Relaxed surfaces of Sr3GaN3 (P63/m)

Miller indices refer to the conventional cell with roughly a = 7.6 Å, c = 5.4 Å. A slab's termination, or an adsorbate's site, needn't be the most stable one. Unless it was free, the lattice is the bulk crystal's, which may come from another functional.

A (0001) slab (4 Ga, 12 N and 12 Sr atoms), relaxed in r2SCAN:
28
Lattice="7.5699 0 0 -3.785 6.5558 0 0 0 23.5125" pbc="T T F"
Ga 3.785 2.185 7.623
N 2.743 0.576 7.781
N 5.7 2.088 7.781
Sr 0.829 2.276 7.755
N 2.912 3.892 7.781
Sr -2.228 4.7 7.755
Sr 1.399 6.136 7.755
Sr 2.458 0.478 10.41
Sr 5.927 1.889 10.41
N 0.788 2.631 10.379
Sr 2.97 4.189 10.41
Ga 0 4.371 10.358
N -1.901 4.558 10.379
N 1.112 5.923 10.379
N 2.673 0.633 13.133
N 5.686 1.998 13.133
Sr 0.815 2.367 13.102
N 2.996 3.925 13.133
Sr -2.142 4.666 13.102
Sr 1.327 6.078 13.102
Ga 3.785 2.185 13.154
N 0.873 2.663 15.732
N -1.915 4.468 15.732
N 1.042 5.98 15.732
Sr 2.386 0.42 15.758
Sr 6.013 1.856 15.758
Sr 2.956 4.279 15.758
Ga 0 4.371 15.889

A (10-12) slab (10 Ga, 30 N and 30 Sr atoms), relaxed in r2SCAN:
70
Lattice="7.5699 0 0 0 14.1832 0 0 0 28.2594" pbc="T T F"
Sr 6.566 8.824 7.829
N 1.068 7.839 8.395
Ga 0.025 6.32 8.724
N 5.696 6.578 8.742
Sr 3.025 6.444 8.805
Sr 1.48 13.877 8.756
N 6.806 13.187 9.132
N 0.872 4.825 9.496
Ga 0.039 11.556 9.525
Sr 4.631 11.951 9.566
N 1.956 11.61 9.658
Sr 5.998 4.179 9.794
N 6.47 10.113 10.024
Sr 2.4 3.088 10.371
Sr 1.545 9.217 10.451
N 4.76 2.099 10.729
N 1.808 0.727 11.062
Sr 5.504 7.883 11.077
Sr 6.66 0.466 11.198
Ga 3.718 0.585 11.175
N 3.064 7.215 11.36
N 4.525 13.161 11.844
Sr 0.847 5.836 11.971
N 5.732 5.42 12.141
Ga 3.836 5.619 12.051
Sr 2.103 12.436 12.166
N 2.688 4.215 12.658
Sr 6.25 11.125 12.669
Sr 5.126 3.153 13.117
N 1.122 10.146 13.121
Sr 1.575 1.863 13.611
N 5.706 8.834 13.642
Ga 0.04 8.696 13.71
Sr 3.014 8.554 13.777
N 6.73 1.149 13.897
N 0.84 7.1 14.362
Ga 7.53 13.736 14.55
Sr 4.556 13.878 14.482
Sr 5.995 6.386 14.649
N 1.864 13.598 14.617
Sr 2.444 5.096 15.142
N 6.448 12.286 15.139
N 4.882 4.034 15.601
Sr 1.32 11.308 15.59
N 1.838 2.829 16.118
Sr 5.467 9.997 16.093
Ga 3.734 2.631 16.208
Sr 6.723 2.413 16.288
N 3.045 9.271 16.415
N 4.506 1.034 16.9
Ga 3.852 7.664 17.084
Sr 0.91 7.783 17.062
Sr 2.066 0.367 17.182
N 5.762 7.522 17.197
N 2.809 6.151 17.53
Sr 6.025 13.215 17.808
Sr 5.17 5.161 17.888
N 1.1 12.32 18.236
Sr 1.572 4.07 18.465
N 5.613 10.822 18.601
Sr 2.939 10.482 18.694
Ga 7.531 10.876 18.735
N 6.698 3.424 18.763
N 0.764 9.245 19.128
N 1.874 1.671 19.518
Sr 4.545 1.805 19.455
Ga 7.545 1.93 19.536
Sr 6.09 8.556 19.503
N 6.502 0.411 19.865
Sr 1.004 13.609 20.431
